Relaxed structures: TlAt

One point defect at a time was put into TlAt: Tl vacancy; At vacancy; Tl-on-At antisite. The perfect cell has 32 atoms. Its lattice was held, and the atoms relaxed.

TlAt (Fm-3m), relaxed in r2SCAN+rVV10:
{"group": "Fm-3m", "cell": {"a": 7.057}, "sites": [["At", "4b", 0, 0, 0.5], ["Tl", "4a", 0, 0, 0]]}

A neutral Tl vacancy in TlAt (Fm-3m), 32-atom cell, relaxed in r2SCAN:
{"group": "Im-3m", "cell": {"a": 14.324}, "sites": [["At", "8c", 0.25, 0.25, 0.25], ["At", "12d", 0, 0.25, 0.5], ["At", "12e", 0, 0, 0.2507], ["Tl", "6b", 0, 0, 0.5], ["Tl", "24h", 0, 0.2463, 0.2463]]}

A neutral Tl vacancy in TlAt (Fm-3m), 32-atom cell, relaxed in PBEsol:
{"group": "Im-3m", "cell": {"a": 13.966}, "sites": [["At", "8c", 0.25, 0.25, 0.25], ["At", "12d", 0, 0.25, 0.5], ["At", "12e", 0, 0, 0.2499], ["Tl", "6b", 0, 0, 0.5], ["Tl", "24h", 0, 0.2467, 0.2467]]}

A neutral Tl vacancy in TlAt (Fm-3m), 32-atom cell, relaxed in r2SCAN+rVV10:
{"group": "Im-3m", "cell": {"a": 14.114}, "sites": [["At", "8c", 0.25, 0.25, 0.25], ["At", "12d", 0, 0.25, 0.5], ["At", "12e", 0, 0, 0.2479], ["Tl", "6b", 0, 0, 0.5], ["Tl", "24h", 0, 0.2466, 0.2466]]}

A neutral At vacancy in TlAt (Fm-3m), 32-atom cell, relaxed in r2SCAN:
{"group": "Im-3m", "cell": {"a": 14.324}, "sites": [["At", "6b", 0, 0, 0.5], ["At", "24h", 0, 0.2498, 0.2498], ["Tl", "8c", 0.25, 0.25, 0.25], ["Tl", "12d", 0, 0.25, 0.5], ["Tl", "12e", 0, 0, 0.254]]}

A neutral At vacancy in TlAt (Fm-3m), 32-atom cell, relaxed in PBEsol:
{"group": "Im-3m", "cell": {"a": 13.966}, "sites": [["At", "6b", 0, 0, 0.5], ["At", "24h", 0, 0.2496, 0.2496], ["Tl", "8c", 0.25, 0.25, 0.25], ["Tl", "12d", 0, 0.25, 0.5], ["Tl", "12e", 0, 0, 0.2591]]}

A neutral At vacancy in TlAt (Fm-3m), 32-atom cell, relaxed in r2SCAN+rVV10:
{"group": "Im-3m", "cell": {"a": 14.114}, "sites": [["At", "6b", 0, 0, 0.5], ["At", "24h", 0, 0.25, 0.25], ["Tl", "8c", 0.25, 0.25, 0.25], ["Tl", "12d", 0, 0.25, 0.5], ["Tl", "12e", 0, 0, 0.2495]]}

A neutral Tl-on-At antisite in TlAt (Fm-3m), 32-atom cell, spin-polarized, relaxed in r2SCAN (doubtful: the cell's symmetry or starting geometry may have kept it from a lower structure):
{"group": "Im-3m", "cell": {"a": 14.324}, "sites": [["At", "6b", 0, 0, 0.5], ["At", "24h", 0, 0.2498, 0.2498], ["Tl", "2a", 0, 0, 0], ["Tl", "8c", 0.25, 0.25, 0.25], ["Tl", "12d", 0, 0.25, 0.5], ["Tl", "12e", 0, 0, 0.245]]}

A neutral Tl-on-At antisite in TlAt (Fm-3m), 32-atom cell, spin-polarized, relaxed in PBEsol (doubtful):
{"group": "Im-3m", "cell": {"a": 13.966}, "sites": [["At", "6b", 0, 0, 0.5], ["At", "24h", 0, 0.2499, 0.2499], ["Tl", "2a", 0, 0, 0], ["Tl", "8c", 0.25, 0.25, 0.25], ["Tl", "12d", 0, 0.25, 0.5], ["Tl", "12e", 0, 0, 0.2477]]}

A neutral Tl-on-At antisite in TlAt (Fm-3m), 32-atom cell, spin-polarized, relaxed in r2SCAN+rVV10 (doubtful: the cell's symmetry or starting geometry may have kept it from a lower structure):
{"group": "Im-3m", "cell": {"a": 14.114}, "sites": [["At", "6b", 0, 0, 0.5], ["At", "24h", 0, 0.2497, 0.2497], ["Tl", "2a", 0, 0, 0], ["Tl", "8c", 0.25, 0.25, 0.25], ["Tl", "12d", 0, 0.25, 0.5], ["Tl", "12e", 0, 0, 0.2435]]}
